Relaxed point defects in LaCoAlBe3O7 (P31c)

Each is one defect in a periodic cell, named by the atoms that it adds and removes. Nearby atoms may have rearranged, and its site needn't be the most stable one. Unless it was free, the lattice is the bulk crystal's, which may come from another functional.

One O vacancy (Al8Be24Co8La8O55), relaxed in r2SCAN+U:
103
Lattice="5.5991 0 9.1673 -0.0111 0 18.3413 5.6047 -9.6968 -0.0033" pbc="T T T"
Al 5.602 -9.433 0.705
Al 2.809 -4.857 0.663
O 2.567 -3.272 1.338
Be 4.307 -5.661 2.937
Be 2.742 -3.145 2.964
Be 1.508 -0.779 2.965
Be 5.572 -8.022 3.065
O 4.23 -7.233 3.318
O 5.6 -9.658 3.5
O 2.82 -4.855 3.487
O 1.44 -2.311 3.457
Al 2.805 -4.841 5.245
O 7.097 -9.13 5.918
O 4.252 -4.185 5.943
La 5.613 -6.42 6.134
La 2.809 -1.624 6.094
Be 7.109 -8.903 7.539
Be 8.348 -6.539 7.556
Be 4.296 -4.031 7.576
Be 5.54 -1.657 7.597
O 8.474 -9.62 8.013
O 7.025 -7.361 8.013
O 5.671 -4.774 8.018
O 2.802 -4.842 8.075
O 4.256 -2.511 8.114
O 0.001 0 8.076
Co 5.605 -6.443 9.28
Co 2.801 -1.586 9.271
O 5.426 -8.109 10.512
O 7.158 -5.848 10.506
O 4.287 -5.387 10.5
O 2.518 -3.254 10.498
O 4.289 -0.764 10.497
O 1.441 -0.632 10.529
La 5.611 -3.131 10.625
La 8.352 -8.123 10.656
Be 5.539 -7.982 12.147
Be 6.962 -5.742 12.133
Be 4.311 -5.613 12.119
Be 2.732 -3.139 12.122
Be 4.133 -0.852 12.111
Be 1.474 -0.805 12.166
O 4.131 -2.421 12.508
O 6.9 -7.28 12.639
O 4.216 -7.161 12.583
O 5.677 -4.898 12.597
O 2.838 -0.076 12.649
O 2.798 -4.83 12.659
O 1.432 -2.335 12.651
Co 8.402 -8.084 13.844
Co 5.587 -3.226 13.822
Al 5.591 -9.687 14.432
Al 11.197 -9.692 14.431
Al 2.793 -4.844 14.417
O 7.091 -9.128 15.097
O 9.965 -8.668 15.092
O 8.239 -6.429 15.088
O 4.262 -4.227 15.101
O 7.105 -3.906 15.081
O 5.317 -1.577 15.087
La 5.62 -6.418 15.282
La 2.783 -1.614 15.271
Be 7.093 -8.906 16.719
Be 9.765 -8.78 16.723
Be 8.348 -6.537 16.723
Be 4.304 -4.055 16.742
Be 6.944 -3.955 16.718
Be 5.528 -1.7 16.721
O 8.474 -9.618 17.193
O 7.018 -7.354 17.159
O 9.703 -7.248 17.23
O 5.663 -4.793 17.215
O 4.236 -2.521 17.239
O 6.915 -2.397 17.157
O 5.606 -9.681 17.261
Co 2.772 -1.594 18.443
Co 5.6 -6.662 18.551
Al 8.386 -4.836 19
Al 5.584 0.001 19.001
O 7.141 -5.843 19.678
O 4.293 -5.452 19.659
O 4.299 -0.942 19.676
O 1.411 -0.583 19.689
La 8.421 -8.087 19.831
La 5.588 -3.243 19.816
Be 6.958 -5.749 21.308
Be 4.152 -0.892 21.308
O 11.189 -9.695 21.84
O 6.899 -7.295 21.782
O 5.653 -4.941 21.791
O 4.11 -2.444 21.756
O 2.861 -0.06 21.784
Co 8.412 -8.076 23.019
Co 5.585 -3.226 23.019
O 9.955 -8.673 24.267
O 8.174 -6.426 24.263
O 7.117 -3.88 24.262
O 5.322 -1.565 24.292
Be 9.769 -8.787 25.897
Be 6.958 -3.94 25.891
O 9.703 -7.244 26.388
O 8.386 -4.846 26.415
O 6.908 -2.396 26.359
